Relaxed crystal structures

La4PtGa3 (Pmm2), relaxed in r2SCAN+rVV10:
{"group": "Pmm2", "cell": {"a": 4.329, "b": 4.513, "c": 10.947}, "sites": [["La", "1a", 0, 0, 0], ["La", "1b", 0, 0.5, 0.4808], ["La", "1c", 0.5, 0, 0.705], ["La", "1d", 0.5, 0.5, 0.2079], ["Pt", "1a", 0, 0, 0.2731], ["Ga", "1b", 0, 0.5, 0.7801], ["Ga", "1c", 0.5, 0, 0.4134], ["Ga", "1d", 0.5, 0.5, 0.9191]]}

Pt2Ga3 (R-3m), relaxed in r2SCAN+rVV10:
{"group": "R-3m", "cell": {"a": 4.386, "c": 13.702}, "sites": [["Ga", "3a", 0, 0, 0], ["Ga", "6c", 0, 0, 0.2097], ["Pt", "6c", 0, 0, 0.3981]]}

LaPt2Ga4 (I4/mmm), relaxed in r2SCAN+rVV10:
{"group": "I4/mmm", "cell": {"a": 4.149, "c": 33.163}, "sites": [["La", "4e", 0, 0, 0.1652], ["Pt", "4e", 0, 0, 0.3693], ["Pt", "4d", 0, 0.5, 0.25], ["Ga", "4e", 0, 0, 0.0365], ["Ga", "8g", 0, 0.5, 0.0828], ["Ga", "4e", 0, 0, 0.2933]]}

LaPt6 (R-3m), relaxed in r2SCAN+rVV10:
{"group": "R-3m", "cell": {"a": 5.406, "c": 45.711}, "sites": [["La", "3a", 0, 0, 0], ["La", "6c", 0, 0, 0.1007], ["Pt", "6c", 0, 0, 0.3332], ["Pt", "6c", 0, 0, 0.2384], ["Pt", "6c", 0, 0, 0.4283], ["Pt", "18h", 0.4999, 0.5001, 0.0477], ["Pt", "18h", 0.5032, 0.4968, 0.1428]]}

La5Ga12 (R-3m), relaxed in r2SCAN+rVV10:
{"group": "R-3m", "cell": {"a": 4.314, "c": 73.453}, "sites": [["La", "3a", 0, 0, 0], ["La", "6c", 0, 0, 0.0605], ["La", "6c", 0, 0, 0.1206], ["Ga", "6c", 0, 0, 0.3643], ["Ga", "6c", 0, 0, 0.304], ["Ga", "6c", 0, 0, 0.4214], ["Ga", "6c", 0, 0, 0.2402], ["Ga", "6c", 0, 0, 0.4827], ["Ga", "6c", 0, 0, 0.1869]]}

La13Ga12 (Immm), no spin, relaxed in r2SCAN+rVV10:
{"group": "Immm", "cell": {"a": 4.184, "b": 13.398, "c": 26.832}, "sites": [["La", "2a", 0, 0, 0], ["La", "8l", 0, 0.3255, 0.4213], ["La", "4i", 0, 0, 0.4175], ["La", "8l", 0, 0.1658, 0.2022], ["La", "4j", 0.5, 0, 0.2944], ["Ga", "4i", 0, 0, 0.1143], ["Ga", "8l", 0, 0.3379, 0.1166], ["Ga", "4j", 0.5, 0, 0.1689], ["Ga", "8l", 0, 0.1653, 0.3273]]}

La37Ga36 (Immm), relaxed in r2SCAN+rVV10:
{"group": "Immm", "cell": {"a": 4.213, "b": 13.595, "c": 72.582}, "sites": [["La", "2a", 0, 0, 0], ["La", "8l", 0, 0.3268, 0.4708], ["La", "4i", 0, 0, 0.47], ["La", "8l", 0, 0.1655, 0.0744], ["La", "4j", 0.5, 0, 0.4247], ["La", "4j", 0.5, 0, 0.109], ["La", "8l", 0, 0.1646, 0.3912], ["La", "4i", 0, 0, 0.1533], ["La", "8l", 0, 0.3332, 0.1537], ["La", "8l", 0, 0.3348, 0.3121], ["La", "4i", 0, 0, 0.3114], ["La", "8l", 0, 0.1644, 0.2329], ["La", "4j", 0.5, 0, 0.2673], ["Ga", "4i", 0, 0, 0.0424], ["Ga", "8l", 0, 0.3371, 0.0427], ["Ga", "4j", 0.5, 0, 0.0627], ["Ga", "8l", 0, 0.1669, 0.4367], ["Ga", "8l", 0, 0.1674, 0.1206], ["Ga", "4j", 0.5, 0, 0.3785], ["Ga", "8l", 0, 0.3322, 0.3584], ["Ga", "4i", 0, 0, 0.3575], ["Ga", "4i", 0, 0, 0.1996], ["Ga", "8l", 0, 0.332, 0.2], ["Ga", "4j", 0.5, 0, 0.2209], ["Ga", "8l", 0, 0.1689, 0.2791]]}

La21Ga20 (Cmmm), relaxed in r2SCAN+rVV10:
{"group": "Cmmm", "cell": {"a": 4.211, "b": 61.212, "c": 9.068}, "sites": [["La", "2a", 0, 0, 0], ["La", "8n", 0, 0.4649, 0.2585], ["La", "8n", 0, 0.0892, 0.2462], ["La", "4i", 0, 0.3705, 0], ["La", "4j", 0, 0.3707, 0.5], ["La", "4i", 0, 0.1824, 0], ["La", "4j", 0, 0.1826, 0.5], ["La", "8n", 0, 0.2765, 0.2509], ["Ga", "4i", 0, 0.0504, 0], ["Ga", "4j", 0, 0.0516, 0.5], ["Ga", "4i", 0, 0.4254, 0], ["Ga", "4j", 0, 0.4241, 0.5], ["Ga", "8n", 0, 0.1439, 0.2503], ["Ga", "8n", 0, 0.3313, 0.2494], ["Ga", "4i", 0, 0.2376, 0], ["Ga", "4j", 0, 0.2375, 0.5]]}
